Relaxed structures: Cmcm ZrSi2(010) on I4/mmm Sr4As2O(001)

9 cells of ZrSi2(010) on 5 of Sr4As2O(001), with [100] along [2-10]; the film is strained by −1.6% and −2.1% in the plane and +1.6% along its normal. The learned potential PET-MAD placed the film on the substrate, for up to three pairs of terminations. DFT then relaxed up to 6 Å on each side of the interface, with the rest of the substrate held and the rest of the film rigid, and the same atoms of each slab alone.

The interface (30 As, 15 O, 72 Si, 60 Sr and 36 Zr atoms), relaxed in r2SCAN+rVV10:
213
Lattice="4.8388 9.6777 0 -9.6777 4.8388 0 0 0 50.4" pbc="T T F"
Sr 0.001 0.007 6.593
Sr -4.838 4.846 6.593
Sr 0.001 4.846 6.593
Sr -4.838 9.684 6.593
Sr 0.001 9.684 6.593
As -2.423 2.415 7.126
As -7.262 7.254 7.126
As -2.423 7.254 7.126
As 2.415 7.254 7.126
As -2.423 12.093 7.126
O -4.839 4.838 9.197
O 0 4.838 9.197
O -4.839 9.676 9.197
O 0 9.676 9.197
O 4.839 9.676 9.197
Sr -4.842 2.42 9.325
Sr -0.003 2.42 9.325
Sr -7.26 4.838 9.323
Sr -2.421 4.838 9.323
Sr 2.418 4.838 9.323
Sr -4.842 7.259 9.325
Sr -0.003 7.259 9.325
Sr -2.421 9.677 9.323
Sr 2.418 9.677 9.323
Sr -4.841 12.098 9.325
As -2.419 2.419 11.582
As -7.258 7.258 11.582
As -2.419 7.258 11.582
As 2.419 7.258 11.582
As -2.419 12.097 11.582
Sr 0 0 12.191
Sr -4.839 4.839 12.191
Sr 0 4.839 12.191
Sr -4.839 9.678 12.191
Sr 0 9.678 12.191
Sr -2.419 2.419 14.694
Sr -7.258 7.258 14.694
Sr -2.419 7.258 14.694
Sr 2.419 7.258 14.694
Sr -2.419 12.097 14.694
As 0 0 15.303
As -4.839 4.839 15.303
As 0 4.839 15.303
As -4.839 9.678 15.303
As 0 9.678 15.303
Sr -4.839 2.419 17.518
O -2.419 2.419 17.518
Sr 0 2.419 17.518
Sr -7.258 4.839 17.518
Sr -2.419 4.839 17.518
Sr 2.419 4.839 17.518
O -7.258 7.258 17.518
Sr -4.839 7.258 17.518
O -2.419 7.258 17.518
Sr 0 7.258 17.518
O 2.419 7.258 17.518
Sr -2.419 9.678 17.518
Sr 2.419 9.678 17.518
Sr -4.839 12.097 17.518
O -2.419 12.097 17.518
As 0 0 19.733
As -4.839 4.839 19.733
As 0 4.839 19.733
As -4.839 9.678 19.733
As 0 9.678 19.733
Sr -2.419 2.419 20.343
Sr -7.258 7.258 20.343
Sr -2.419 7.258 20.343
Sr 2.419 7.258 20.343
Sr -2.419 12.097 20.343
Sr 0 0 22.845
Sr -4.839 4.839 22.845
Sr 0 4.839 22.845
Sr -4.839 9.678 22.845
Sr 0 9.678 22.845
As -2.419 2.419 23.454
As -7.258 7.258 23.454
As -2.419 7.258 23.454
As 2.419 7.258 23.454
As -2.419 12.097 23.454
O 0 0.001 25.548
O -4.814 4.807 25.543
O 0.033 4.866 25.544
O -4.872 9.653 25.544
O -0.025 9.711 25.545
Sr -4.838 2.421 25.639
Sr -2.381 4.825 25.579
Sr 2.419 4.84 25.641
Sr -4.855 7.221 25.581
Sr 0.015 7.298 25.58
Sr -2.458 9.694 25.578
Sr 0.034 2.429 25.655
Sr -7.25 4.806 25.655
Sr 2.411 9.712 25.656
Sr -4.873 12.089 25.655
As -2.42 7.26 27.697
As -2.275 2.472 27.893
As -7.21 7.116 27.901
As 2.372 7.403 27.902
As -2.565 12.049 27.893
Sr 0 0.002 28.293
Sr -0.253 9.735 28.449
Sr -4.588 4.785 28.451
Sr 0.053 5.097 28.454
Sr -4.891 9.426 28.454
Si -0.956 2.515 30.152
Si -7.173 5.794 30.158
Si -2.42 7.263 30.193
Si 2.332 8.734 30.159
Si -3.885 12.01 30.153
Zr -0.002 0.005 31.43
Zr -3.145 1.572 31.413
Zr 1.565 3.143 31.409
Zr -6.536 3.278 31.413
Si -4.042 3.995 31.386
Si 0.845 5.642 31.4
Zr 3.27 6.544 31.409
Si -5.688 8.885 31.4
Si -0.801 10.533 31.383
Zr -1.638 4.888 31.505
Zr -4.796 6.478 31.505
Zr -0.046 8.05 31.505
Zr -3.204 9.639 31.506
Si 0.792 1.605 33.555
Si -4.84 2.425 33.582
Si -2.417 3.224 33.597
Si -0.005 4.024 33.591
Si -8.079 4.052 33.559
Si -5.659 4.847 33.59
Si 2.418 4.844 33.577
Si -3.228 5.651 33.63
Si -0.806 6.455 33.632
Si -6.461 7.258 33.599
Si 1.619 7.27 33.599
Si -4.036 8.073 33.632
Si -1.614 8.877 33.63
Si 0.817 9.681 33.591
Si -4.837 10.504 33.591
Si 3.237 10.477 33.559
Si -2.425 11.304 33.597
Si -5.633 12.922 33.555
Zr -0.808 2.425 35.761
Zr -4.034 4.038 35.761
Zr -7.26 5.651 35.761
Zr 0.805 5.651 35.761
Zr -2.421 7.264 35.761
Zr -5.647 8.877 35.761
Zr 2.418 8.877 35.761
Zr -0.808 10.49 35.761
Zr -4.034 12.103 35.761
Si -0.001 0.006 36.596
Si -3.227 1.619 36.596
Si -6.453 3.231 36.596
Si 1.612 3.232 36.596
Si -1.614 4.844 36.596
Si -4.84 6.457 36.596
Si 3.224 6.457 36.596
Si -0.001 8.07 36.596
Si -3.227 9.683 36.596
Si -1.614 0.813 38.139
Si -4.839 2.426 38.139
Si -8.065 4.039 38.139
Si -0.001 4.039 38.139
Si -3.226 5.652 38.139
Si -6.452 7.265 38.139
Si 1.612 7.265 38.139
Si -1.614 8.878 38.139
Si -4.839 10.491 38.139
Zr 0.806 1.62 38.972
Zr -2.42 3.233 38.972
Zr -5.646 4.846 38.972
Zr 2.419 4.846 38.972
Zr -0.807 6.459 38.972
Zr -4.033 8.072 38.972
Zr 4.032 8.072 38.972
Zr 0.806 9.684 38.972
Zr -2.42 11.297 38.972
Si -0.001 0.007 41.127
Si -3.227 1.62 41.127
Si -0.807 2.426 41.126
Si -6.453 3.233 41.127
Si 1.612 3.233 41.127
Si -4.033 4.039 41.126
Si -1.614 4.846 41.127
Si -7.259 5.652 41.126
Si 0.806 5.652 41.126
Si -4.84 6.459 41.127
Si 3.225 6.459 41.127
Si -2.42 7.265 41.126
Si -0.001 8.072 41.127
Si -5.646 8.878 41.126
Si 2.419 8.878 41.126
Si -3.227 9.685 41.127
Si -0.807 10.491 41.126
Si -4.033 12.104 41.126
Zr -1.617 0.811 43.251
Zr -4.843 2.424 43.251
Zr -8.069 4.037 43.251
Zr -0.004 4.037 43.251
Zr -3.23 5.65 43.251
Zr -6.456 7.263 43.251
Zr 1.609 7.263 43.251
Zr -1.617 8.876 43.251
Zr -4.843 10.489 43.251
Si 0.801 1.617 43.909
Si -2.425 3.23 43.909
Si -5.651 4.843 43.909
Si 2.414 4.843 43.909
Si -0.812 6.456 43.909
Si -4.038 8.069 43.909
Si 4.027 8.069 43.909
Si 0.801 9.682 43.909
Si -2.425 11.295 43.909

The strained slab of Cmcm ZrSi2(010) alone (72 Si and 36 Zr atoms), relaxed in r2SCAN+rVV10:
108
Lattice="4.8388 9.6777 0 -9.6777 4.8388 0 0 0 26.88" pbc="T T F"
Si -0.809 2.427 6.889
Si -4.035 4.04 6.891
Si -7.261 5.653 6.888
Si 0.804 5.653 6.889
Si -2.422 7.265 6.886
Si -5.648 8.879 6.89
Si 2.417 8.878 6.889
Si -0.809 10.492 6.889
Si -4.035 12.104 6.889
Zr -0.002 0.007 7.532
Zr -3.228 1.62 7.533
Zr -6.454 3.233 7.533
Zr 1.611 3.233 7.533
Zr -1.615 4.846 7.533
Zr -4.841 6.459 7.533
Zr 3.224 6.459 7.533
Zr -0.003 8.072 7.532
Zr -3.228 9.685 7.532
Si -1.615 0.814 9.682
Si 0.804 1.62 9.676
Si -4.841 2.427 9.682
Si -2.422 3.233 9.676
Si -8.067 4.04 9.682
Si -0.002 4.04 9.682
Si -5.648 4.846 9.676
Si 2.417 4.846 9.676
Si -3.228 5.653 9.682
Si -0.809 6.459 9.676
Si -6.454 7.266 9.682
Si 1.611 7.266 9.682
Si -4.035 8.072 9.676
Si 4.03 8.072 9.676
Si -1.615 8.879 9.682
Si 0.804 9.685 9.676
Si -4.841 10.491 9.682
Si -2.422 11.298 9.676
Zr -0.808 2.427 11.838
Zr -4.034 4.04 11.838
Zr -7.26 5.653 11.838
Zr 0.805 5.653 11.838
Zr -2.421 7.266 11.838
Zr -5.646 8.879 11.838
Zr 2.418 8.879 11.838
Zr -0.808 10.492 11.838
Zr -4.034 12.105 11.838
Si -0.001 0.008 12.673
Si -3.227 1.621 12.673
Si -6.453 3.233 12.673
Si 1.612 3.233 12.673
Si -1.614 4.846 12.673
Si -4.84 6.459 12.673
Si 3.225 6.459 12.673
Si -0.001 8.072 12.673
Si -3.227 9.685 12.673
Si -1.613 0.815 14.216
Si -4.839 2.428 14.216
Si -8.065 4.041 14.216
Si 0 4.041 14.216
Si -3.226 5.654 14.216
Si -6.452 7.267 14.216
Si 1.613 7.267 14.216
Si -1.613 8.88 14.216
Si -4.839 10.493 14.216
Zr 0.806 1.622 15.049
Zr -2.42 3.235 15.049
Zr -5.646 4.848 15.049
Zr 2.419 4.848 15.049
Zr -0.807 6.461 15.049
Zr -4.033 8.073 15.049
Zr 4.032 8.073 15.049
Zr 0.806 9.687 15.049
Zr -2.42 11.299 15.049
Si -0.001 0.009 17.203
Si -3.227 1.622 17.203
Si -0.806 2.428 17.202
Si -6.453 3.235 17.203
Si 1.612 3.235 17.203
Si -4.032 4.041 17.202
Si -1.614 4.848 17.203
Si -7.258 5.654 17.202
Si 0.807 5.654 17.202
Si -4.84 6.461 17.203
Si 3.225 6.461 17.203
Si -2.419 7.267 17.202
Si -0.001 8.074 17.203
Si -5.645 8.88 17.202
Si 2.419 8.88 17.202
Si -3.227 9.687 17.203
Si -0.806 10.493 17.202
Si -4.032 12.106 17.202
Zr -1.617 0.813 19.328
Zr -4.843 2.426 19.328
Zr -8.069 4.039 19.328
Zr -0.004 4.039 19.328
Zr -3.23 5.652 19.328
Zr -6.456 7.265 19.328
Zr 1.609 7.265 19.328
Zr -1.617 8.878 19.328
Zr -4.843 10.491 19.328
Si 0.801 1.619 19.985
Si -2.425 3.232 19.985
Si -5.651 4.845 19.985
Si 2.414 4.845 19.985
Si -0.812 6.458 19.985
Si -4.038 8.071 19.985
Si 4.027 8.071 19.985
Si 0.801 9.684 19.985
Si -2.425 11.297 19.985

The interface (30 As, 15 O, 72 Si, 60 Sr and 36 Zr atoms), relaxed in r2SCAN+rVV10:
213
Lattice="4.8388 9.6777 0 -9.6777 4.8388 0 0 0 50.4" pbc="T T F"
Sr 0.001 0.007 6.699
Sr -4.838 4.846 6.699
Sr 0.001 4.846 6.699
Sr -4.838 9.684 6.699
Sr 0.001 9.684 6.699
As -2.423 2.415 7.233
As -7.262 7.254 7.233
As -2.423 7.254 7.233
As 2.415 7.254 7.233
As -2.423 12.093 7.233
O -4.839 4.838 9.303
O 0 4.838 9.303
O -4.839 9.676 9.303
O 0 9.676 9.303
O 4.839 9.676 9.303
Sr -4.842 2.42 9.432
Sr -0.003 2.42 9.432
Sr -7.26 4.838 9.43
Sr -2.421 4.838 9.43
Sr 2.418 4.838 9.43
Sr -4.842 7.259 9.432
Sr -0.003 7.259 9.432
Sr -2.421 9.677 9.43
Sr 2.418 9.677 9.43
Sr -4.841 12.098 9.432
As -2.419 2.419 11.688
As -7.258 7.258 11.688
As -2.419 7.258 11.688
As 2.419 7.258 11.688
As -2.419 12.097 11.688
Sr 0 0 12.298
Sr -4.839 4.839 12.298
Sr 0 4.839 12.298
Sr -4.839 9.678 12.298
Sr 0 9.678 12.298
Sr -2.419 2.419 14.8
Sr -7.258 7.258 14.8
Sr -2.419 7.258 14.8
Sr 2.419 7.258 14.8
Sr -2.419 12.097 14.8
As 0 0 15.41
As -4.839 4.839 15.41
As 0 4.839 15.41
As -4.839 9.678 15.41
As 0 9.678 15.41
Sr -4.839 2.419 17.625
O -2.419 2.419 17.625
Sr 0 2.419 17.625
Sr -7.258 4.839 17.625
Sr -2.419 4.839 17.625
Sr 2.419 4.839 17.625
O -7.258 7.258 17.625
Sr -4.839 7.258 17.625
O -2.419 7.258 17.625
Sr 0 7.258 17.625
O 2.419 7.258 17.625
Sr -2.419 9.678 17.625
Sr 2.419 9.678 17.625
Sr -4.839 12.097 17.625
O -2.419 12.097 17.625
As 0 0 19.84
As -4.839 4.839 19.84
As 0 4.839 19.84
As -4.839 9.678 19.84
As 0 9.678 19.84
Sr -2.419 2.419 20.449
Sr -7.258 7.258 20.449
Sr -2.419 7.258 20.449
Sr 2.419 7.258 20.449
Sr -2.419 12.097 20.449
Sr 0 0 22.951
Sr -4.839 4.839 22.951
Sr 0 4.839 22.951
Sr -4.839 9.678 22.951
Sr 0 9.678 22.951
As -2.419 2.419 23.561
As -7.258 7.258 23.561
As -2.419 7.258 23.561
As 2.419 7.258 23.561
As -2.419 12.097 23.561
Sr -0.003 2.418 25.58
O -4.834 9.706 25.647
Sr -2.42 9.681 25.586
O -4.834 4.84 25.723
O 0.021 4.832 25.654
O -0.005 9.661 25.658
O 4.812 9.681 25.653
Sr -4.819 2.419 25.801
Sr -7.257 4.823 25.766
Sr -2.416 4.857 25.822
Sr -0.013 7.235 25.773
Sr -4.85 7.266 25.806
Sr -7.229 9.677 25.753
Sr 2.39 9.673 25.802
Sr -4.832 12.125 25.771
As -7.296 7.165 27.974
As -2.495 7.319 28.012
As -2.352 12.094 27.996
As -2.371 2.483 28.051
As 2.367 7.233 28.266
Sr -0.136 0.323 28.398
Sr 0.249 4.553 28.392
Sr -0.336 9.5 28.417
Sr -4.522 9.9 28.433
Sr -4.874 4.847 28.512
Zr -1.676 3.27 30.894
Zr -7.882 6.636 30.864
Zr -3.054 8.07 30.92
Zr -1.667 11.496 30.896
Zr 0.107 6.651 31.022
Zr 1.779 9.743 31.006
Zr -6.508 9.883 31.084
Zr -4.801 12.928 31.093
Zr -4.771 4.959 31.35
Si -0.629 0.931 31.453
Si 0.751 4.127 31.452
Si -0.711 9.104 31.456
Si -4.002 10.469 31.458
Si -4.056 2.458 31.59
Si -7.233 4.206 31.552
Si -2.305 5.704 31.603
Si -5.514 7.465 31.572
Si 2.482 7.4 31.886
Si -2.333 1.707 33.111
Si -7.22 8.2 33.122
Si -2.357 9.793 33.093
Si -5.622 3.321 33.221
Si -0.724 4.938 33.172
Si -8.817 4.968 33.159
Si -3.945 6.592 33.229
Si 0.792 8.223 33.221
Si -5.512 11.372 33.239
Zr 0.064 2.533 34.058
Zr -3.145 4.126 34.076
Zr -6.409 5.783 34.081
Zr 1.676 5.766 34.082
Zr -1.557 7.377 34.089
Zr -4.767 8.979 34.082
Zr 3.279 8.995 34.083
Zr 0.051 10.61 34.077
Zr -3.158 12.21 34.095
Si -0.745 0.924 36.23
Si -3.97 2.537 36.23
Si -1.552 3.343 36.229
Si -7.196 4.149 36.23
Si 0.868 4.149 36.23
Si -4.778 4.956 36.229
Si -2.358 5.762 36.23
Si -8.004 6.569 36.229
Si 0.061 6.569 36.229
Si -5.583 7.375 36.23
Si 2.481 7.375 36.23
Si -3.165 8.182 36.229
Si -0.745 8.988 36.23
Si -6.391 9.795 36.229
Si 1.674 9.795 36.229
Si -3.97 10.601 36.23
Si -1.552 11.408 36.229
Si -4.778 13.021 36.229
Zr -2.359 1.73 38.387
Zr -5.585 3.343 38.387
Zr -8.811 4.955 38.387
Zr -0.746 4.955 38.387
Zr -3.972 6.568 38.387
Zr -7.198 8.181 38.387
Zr 0.867 8.181 38.387
Zr -2.359 9.794 38.387
Zr -5.585 11.407 38.387
Si 0.06 2.536 39.222
Si -3.166 4.149 39.222
Si -6.392 5.762 39.222
Si 1.673 5.762 39.222
Si -1.553 7.375 39.222
Si -4.779 8.988 39.222
Si 3.286 8.988 39.222
Si 0.06 10.601 39.222
Si -3.166 12.214 39.222
Si -1.553 3.342 40.779
Si -4.778 4.955 40.779
Si -8.004 6.568 40.779
Si 0.061 6.568 40.779
Si -3.165 8.181 40.779
Si -6.391 9.794 40.779
Si 1.673 9.794 40.779
Si -1.553 11.407 40.779
Si -4.778 13.02 40.779
Zr -0.746 0.922 41.553
Zr -3.971 2.535 41.553
Zr -7.197 4.148 41.553
Zr 0.867 4.148 41.553
Zr -2.358 5.761 41.553
Zr -5.584 7.374 41.553
Zr 2.48 7.374 41.553
Zr -0.746 8.987 41.553
Zr -3.971 10.6 41.553
Si -2.358 1.733 43.748
Si -5.584 3.345 43.748
Si -8.81 4.958 43.748
Si -0.746 4.958 43.748
Si -3.971 6.571 43.748
Si -7.197 8.184 43.748
Si 0.867 8.184 43.748
Si -2.358 9.797 43.748
Si -5.584 11.41 43.748
Si 0.067 2.535 43.751
Si -3.159 4.148 43.751
Si -6.385 5.761 43.751
Si 1.68 5.761 43.751
Si -1.546 7.374 43.751
Si -4.772 8.987 43.751
Si 3.293 8.987 43.751
Si 0.067 10.6 43.751
Si -3.159 12.213 43.751

The strained slab of Cmcm ZrSi2(010) alone (72 Si and 36 Zr atoms), relaxed in r2SCAN+rVV10:
108
Lattice="4.8388 9.6777 0 -9.6777 4.8388 0 0 0 25.92" pbc="T T F"
Zr -1.553 3.347 6.585
Zr -4.782 4.958 6.584
Zr -8.002 6.585 6.577
Zr 0.064 6.579 6.583
Zr -3.164 8.202 6.581
Zr -6.39 9.801 6.574
Zr 1.671 9.807 6.579
Zr -1.552 11.412 6.578
Zr -4.78 13.023 6.58
Si -2.36 5.774 6.939
Si -0.745 0.926 7.049
Si -7.202 4.158 7.042
Si -3.972 2.546 7.114
Si 0.866 4.161 7.111
Si -5.582 7.382 7.081
Si 2.481 7.387 7.061
Si -0.746 8.994 7.092
Si -3.972 10.614 7.109
Si -2.347 1.731 8.711
Si -5.601 3.351 8.708
Si -8.806 4.968 8.694
Si -0.774 4.975 8.69
Si -3.949 6.568 8.684
Si -7.189 8.191 8.714
Si 0.876 8.191 8.71
Si -2.353 9.807 8.721
Si -5.597 11.412 8.713
Zr 0.063 2.551 9.614
Zr -3.171 4.152 9.617
Zr -6.385 5.773 9.614
Zr 1.666 5.767 9.616
Zr -1.549 7.388 9.618
Zr -4.773 8.993 9.616
Zr 3.292 8.996 9.618
Zr 0.065 10.612 9.617
Zr -3.172 12.223 9.618
Si -0.744 0.932 11.763
Si -3.97 2.545 11.763
Si -1.551 3.352 11.761
Si -7.196 4.158 11.763
Si 0.869 4.158 11.763
Si -4.777 4.965 11.761
Si -2.357 5.771 11.763
Si -8.003 6.578 11.761
Si 0.062 6.578 11.761
Si -5.583 7.384 11.763
Si 2.482 7.384 11.763
Si -3.164 8.191 11.761
Si -0.744 8.997 11.763
Si -6.39 9.804 11.761
Si 1.675 9.804 11.761
Si -3.97 10.61 11.763
Si -1.551 11.417 11.761
Si -4.777 13.03 11.761
Zr -2.359 1.738 13.92
Zr -5.585 3.351 13.92
Zr -8.811 4.964 13.92
Zr -0.746 4.964 13.92
Zr -3.972 6.577 13.92
Zr -7.198 8.19 13.92
Zr 0.867 8.19 13.92
Zr -2.359 9.803 13.92
Zr -5.585 11.416 13.92
Si 0.061 2.545 14.755
Si -3.165 4.158 14.755
Si -6.391 5.771 14.755
Si 1.674 5.771 14.755
Si -1.552 7.384 14.755
Si -4.778 8.997 14.755
Si 3.287 8.997 14.755
Si 0.061 10.609 14.755
Si -3.165 12.223 14.755
Si -1.552 3.351 16.311
Si -4.778 4.964 16.311
Si -8.004 6.577 16.311
Si 0.061 6.577 16.311
Si -3.165 8.19 16.311
Si -6.391 9.803 16.311
Si 1.674 9.803 16.311
Si -1.552 11.416 16.311
Si -4.778 13.029 16.311
Zr -0.745 0.931 17.085
Zr -3.971 2.544 17.085
Zr -7.197 4.157 17.085
Zr 0.868 4.157 17.085
Zr -2.358 5.77 17.085
Zr -5.584 7.383 17.085
Zr 2.481 7.383 17.085
Zr -0.745 8.995 17.085
Zr -3.971 10.608 17.085
Si -2.358 1.741 19.281
Si 0.068 2.544 19.284
Si -5.584 3.354 19.281
Si -3.158 4.157 19.284
Si -8.81 4.967 19.281
Si -0.745 4.967 19.281
Si -6.384 5.77 19.284
Si 1.681 5.77 19.284
Si -3.971 6.58 19.281
Si -1.545 7.383 19.284
Si -7.197 8.193 19.281
Si 0.868 8.193 19.281
Si -4.771 8.996 19.284
Si 3.294 8.996 19.284
Si -2.358 9.806 19.281
Si 0.068 10.608 19.284
Si -5.584 11.419 19.281
Si -3.158 12.222 19.284

The interface (30 As, 15 O, 72 Si, 60 Sr and 36 Zr atoms), relaxed in r2SCAN+rVV10:
213
Lattice="4.8388 9.6777 0 -9.6777 4.8388 0 0 0 50.4" pbc="T T F"
Sr 0.001 0.007 6.631
Sr -4.838 4.846 6.631
Sr 0.001 4.846 6.631
Sr -4.838 9.684 6.631
Sr 0.001 9.684 6.631
As -2.423 2.415 7.164
As -7.262 7.254 7.164
As -2.423 7.254 7.164
As 2.415 7.254 7.164
As -2.423 12.093 7.164
O -4.839 4.838 9.235
O 0 4.838 9.235
O -4.839 9.676 9.235
O 0 9.676 9.235
O 4.839 9.676 9.235
Sr -4.842 2.42 9.363
Sr -0.003 2.42 9.363
Sr -7.26 4.838 9.361
Sr -2.421 4.838 9.361
Sr 2.418 4.838 9.361
Sr -4.842 7.259 9.363
Sr -0.003 7.259 9.363
Sr -2.421 9.677 9.361
Sr 2.418 9.677 9.361
Sr -4.841 12.098 9.363
As -2.419 2.419 11.62
As -7.258 7.258 11.62
As -2.419 7.258 11.62
As 2.419 7.258 11.62
As -2.419 12.097 11.62
Sr 0 0 12.229
Sr -4.839 4.839 12.229
Sr 0 4.839 12.229
Sr -4.839 9.678 12.229
Sr 0 9.678 12.229
Sr -2.419 2.419 14.732
Sr -7.258 7.258 14.732
Sr -2.419 7.258 14.732
Sr 2.419 7.258 14.732
Sr -2.419 12.097 14.732
As 0 0 15.341
As -4.839 4.839 15.341
As 0 4.839 15.341
As -4.839 9.678 15.341
As 0 9.678 15.341
Sr -4.839 2.419 17.556
O -2.419 2.419 17.556
Sr 0 2.419 17.556
Sr -7.258 4.839 17.556
Sr -2.419 4.839 17.556
Sr 2.419 4.839 17.556
O -7.258 7.258 17.556
Sr -4.839 7.258 17.556
O -2.419 7.258 17.556
Sr 0 7.258 17.556
O 2.419 7.258 17.556
Sr -2.419 9.678 17.556
Sr 2.419 9.678 17.556
Sr -4.839 12.097 17.556
O -2.419 12.097 17.556
As 0 0 19.771
As -4.839 4.839 19.771
As 0 4.839 19.771
As -4.839 9.678 19.771
As 0 9.678 19.771
Sr -2.419 2.419 20.38
Sr -7.258 7.258 20.38
Sr -2.419 7.258 20.38
Sr 2.419 7.258 20.38
Sr -2.419 12.097 20.38
Sr 0 0 22.883
Sr -4.839 4.839 22.883
Sr 0 4.839 22.883
Sr -4.839 9.678 22.883
Sr 0 9.678 22.883
As -2.419 2.419 23.492
As -7.258 7.258 23.492
As -2.419 7.258 23.492
As 2.419 7.258 23.492
As -2.419 12.097 23.492
O -9.659 4.83 25.525
O -4.859 4.848 25.526
O 0.006 4.86 25.526
O -0.009 9.656 25.529
Sr -4.817 2.412 25.581
Sr -0.024 2.426 25.579
Sr -2.428 4.816 25.584
Sr 2.426 9.7 25.586
Sr -7.259 4.84 25.71
Sr 2.408 4.856 25.716
Sr -4.86 7.25 25.722
Sr -0.001 7.258 25.724
O -4.841 9.678 25.682
Sr -2.412 9.661 25.718
Sr -4.821 12.106 25.722
As -2.421 2.418 27.631
As -7.438 7.322 27.937
As -2.246 12.039 27.94
As -2.49 7.078 27.958
As 2.486 7.441 27.961
Sr -0.129 0.21 28.448
Sr -4.702 4.628 28.448
Sr -0.224 4.674 28.454
Sr 0.213 9.834 28.454
Sr -4.848 9.679 28.58
Si -2.36 6.632 30.485
Si -7.921 7.208 30.478
Si 2.336 7.894 30.488
Si -1.782 12.152 30.478
Si -0.699 1.713 31.138
Si -4.168 3.134 31.141
Si -1.729 4.142 31.146
Si -7.274 4.842 31.097
Si -0.012 7.263 31.108
Si 1.7 10.381 31.15
Si -5.652 8.078 31.205
Si -3.248 8.893 31.228
Si -6.459 10.466 31.226
Si -4.055 11.284 31.202
Si 0.823 4.794 31.267
Si -4.836 5.654 31.28
Si -0.851 9.73 31.266
Si -4.871 13.711 31.283
Zr -2.435 2.424 33.27
Zr -5.651 4.073 33.383
Zr -8.898 5.612 33.385
Zr -0.78 5.632 33.379
Zr -4.076 7.273 33.387
Zr -7.265 8.91 33.4
Zr 0.748 8.893 33.381
Zr -2.444 10.453 33.398
Zr -5.634 12.09 33.384
Si -3.226 4.856 34.142
Si 3.195 9.668 34.142
Si -0.018 3.215 34.156
Si -6.478 6.465 34.153
Si 1.614 6.486 34.15
Si -1.646 8.038 34.15
Si -4.855 9.682 34.179
Si -0.014 11.31 34.157
Si -3.232 12.897 34.153
Si -1.629 4.037 35.702
Si -4.855 5.649 35.702
Si -8.081 7.263 35.702
Si -0.016 7.263 35.702
Si -3.242 8.875 35.702
Si -6.468 10.488 35.702
Si 1.597 10.488 35.702
Si -1.629 12.101 35.702
Si -4.855 13.714 35.702
Zr -0.823 1.617 36.535
Zr -4.048 3.23 36.535
Zr -7.274 4.843 36.535
Zr 0.79 4.843 36.535
Zr -2.435 6.456 36.535
Zr -5.661 8.069 36.535
Zr 2.403 8.069 36.535
Zr -0.823 9.682 36.535
Zr -4.048 11.295 36.535
Si -2.435 2.423 38.692
Si -0.015 3.229 38.693
Si -5.661 4.036 38.692
Si -3.241 4.842 38.693
Si -8.887 5.649 38.692
Si -0.822 5.649 38.692
Si -6.467 6.455 38.693
Si 1.598 6.455 38.693
Si -4.048 7.262 38.692
Si -1.628 8.068 38.693
Si -7.274 8.875 38.692
Si 0.791 8.875 38.692
Si -4.854 9.681 38.693
Si 3.211 9.681 38.693
Si -2.435 10.488 38.692
Si -0.015 11.294 38.693
Si -5.661 12.101 38.692
Si -3.241 12.907 38.693
Zr -1.631 4.035 40.821
Zr -4.857 5.648 40.821
Zr -8.083 7.261 40.821
Zr -0.018 7.261 40.821
Zr -3.244 8.873 40.821
Zr -6.47 10.486 40.821
Zr 1.595 10.486 40.821
Zr -1.631 12.099 40.821
Zr -4.857 13.712 40.821
Si -0.824 1.615 41.758
Si -4.05 3.228 41.758
Si -7.276 4.841 41.758
Si 0.789 4.841 41.758
Si -2.437 6.454 41.758
Si -5.663 8.067 41.758
Si 2.402 8.067 41.758
Si -0.824 9.68 41.758
Si -4.05 11.293 41.758
Si -2.44 2.421 43.454
Si -5.666 4.034 43.454
Si -8.892 5.647 43.454
Si -0.827 5.647 43.454
Si -4.053 7.26 43.454
Si -7.279 8.873 43.454
Si 0.786 8.873 43.454
Si -2.44 10.486 43.454
Si -5.666 12.098 43.454
Zr -0.021 3.229 43.813
Zr -3.246 4.842 43.813
Zr -6.472 6.455 43.813
Zr 1.592 6.455 43.813
Zr -1.633 8.068 43.813
Zr -4.859 9.681 43.813
Zr 3.205 9.681 43.813
Zr -0.021 11.294 43.813
Zr -3.246 12.907 43.813
